Relaxed structures: AlN

Shear strain was applied to AlN between [110] and [001]. The strain is the decrease of the right angle between them, in hundredths of a radian. Only the atoms relaxed in the strained cells.

AlN (F-43m), relaxed in r2SCAN+D3(BJ) (GPAW):
{"group": "F-43m", "cell": {"a": 4.363}, "sites": [["Al", "4a", 0, 0, 0], ["N", "4d", 0.25, 0.25, 0.75]]}

AlN (F-43m), +1.5% shear strain between [110] and [001], relaxed in HSE06 (VASP):
{"group": "Cm", "cell": {"a": 5.307, "b": 3.086, "c": 3.086, "beta": 124.69}, "sites": [["Al", "2a", 0, 0, 0.9986], ["N", "2a", 0.25, 0.5, 0.2514]]}

AlN (F-43m), +1.5% shear strain between [110] and [001], relaxed in PBEsol (VASP):
{"group": "Cm", "cell": {"a": 5.323, "b": 3.095, "c": 3.095, "beta": 124.69}, "sites": [["Al", "2a", 0, 0, 0.9985], ["N", "2a", 0.25, 0.5, 0.2515]]}

AlN (F-43m), +1.5% shear strain between [110] and [001], relaxed in r2SCAN (VASP):
{"group": "Cm", "cell": {"a": 5.311, "b": 3.088, "c": 3.088, "beta": 124.69}, "sites": [["Al", "2a", 0.5, 0.5, 0.0014], ["N", "2a", 0.25, 0, 0.7486]]}

AlN (F-43m), +1.5% shear strain between [110] and [001], relaxed in r2SCAN+D3(BJ) (GPAW):
{"group": "Cm", "cell": {"a": 5.306, "b": 3.085, "c": 3.085, "beta": 124.69}, "sites": [["Al", "2a", 0, 0, 0.9986], ["N", "2a", 0.25, 0.5, 0.2514]]}

AlN (F-43m), +1.5% shear strain between [110] and [001], relaxed in LDA (SIESTA):
{"group": "Cm", "cell": {"a": 5.28, "b": 3.07, "c": 3.07, "beta": 124.69}, "sites": [["Al", "2a", 0, 0, 0.9984], ["N", "2a", 0.25, 0.5, 0.2516]]}

AlN (F-43m), +3% shear strain between [110] and [001], relaxed in HSE06 (VASP):
{"group": "Cm", "cell": {"a": 5.27, "b": 3.086, "c": 3.086, "beta": 124.11}, "sites": [["Al", "2a", 0.0001, 0, 0.9973], ["N", "2a", 0.2499, 0.5, 0.2527]]}

AlN (F-43m), +3% shear strain between [110] and [001], relaxed in PBEsol (VASP):
{"group": "Cm", "cell": {"a": 5.286, "b": 3.095, "c": 3.096, "beta": 124.11}, "sites": [["Al", "2a", 0.0001, 0, 0.9971], ["N", "2a", 0.2499, 0.5, 0.2529]]}

AlN (F-43m), +3% shear strain between [110] and [001], relaxed in r2SCAN (VASP):
{"group": "Cm", "cell": {"a": 5.273, "b": 3.088, "c": 3.088, "beta": 124.11}, "sites": [["Al", "2a", 0.4999, 0.5, 0.0027], ["N", "2a", 0.2501, 0, 0.7473]]}

AlN (F-43m), +3% shear strain between [110] and [001], relaxed in r2SCAN+D3(BJ) (GPAW):
{"group": "Cm", "cell": {"a": 5.268, "b": 3.085, "c": 3.086, "beta": 124.11}, "sites": [["Al", "2a", 0.0001, 0, 0.9972], ["N", "2a", 0.2499, 0.5, 0.2528]]}

AlN (F-43m), +3% shear strain between [110] and [001], relaxed in LDA (SIESTA):
{"group": "Cm", "cell": {"a": 5.242, "b": 3.07, "c": 3.07, "beta": 124.11}, "sites": [["Al", "2a", 0.0001, 0, 0.997], ["N", "2a", 0.2499, 0.5, 0.253]]}

AlN (F-43m), +4.5% shear strain between [110] and [001], relaxed in HSE06 (VASP):
{"group": "Cm", "cell": {"a": 5.232, "b": 3.086, "c": 3.087, "beta": 123.54}, "sites": [["Al", "2a", 0.0003, 0, 0.996], ["N", "2a", 0.2497, 0.5, 0.254]]}

AlN (F-43m), +4.5% shear strain between [110] and [001], relaxed in PBEsol (VASP):
{"group": "Cm", "cell": {"a": 5.248, "b": 3.095, "c": 3.096, "beta": 123.54}, "sites": [["Al", "2a", 0.0003, 0, 0.9957], ["N", "2a", 0.2497, 0.5, 0.2543]]}

AlN (F-43m), +4.5% shear strain between [110] and [001], relaxed in r2SCAN (VASP):
{"group": "Cm", "cell": {"a": 5.235, "b": 3.088, "c": 3.089, "beta": 123.54}, "sites": [["Al", "2a", 0.4997, 0.5, 0.004], ["N", "2a", 0.2503, 0, 0.746]]}

AlN (F-43m), +4.5% shear strain between [110] and [001], relaxed in r2SCAN+D3(BJ) (GPAW):
{"group": "Cm", "cell": {"a": 5.231, "b": 3.085, "c": 3.086, "beta": 123.54}, "sites": [["Al", "2a", 0.0003, 0, 0.9959], ["N", "2a", 0.2497, 0.5, 0.2541]]}

AlN (F-43m), +4.5% shear strain between [110] and [001], relaxed in LDA (SIESTA):
{"group": "Cm", "cell": {"a": 5.205, "b": 3.07, "c": 3.071, "beta": 123.54}, "sites": [["Al", "2a", 0.0003, 0, 0.9955], ["N", "2a", 0.2497, 0.5, 0.2545]]}
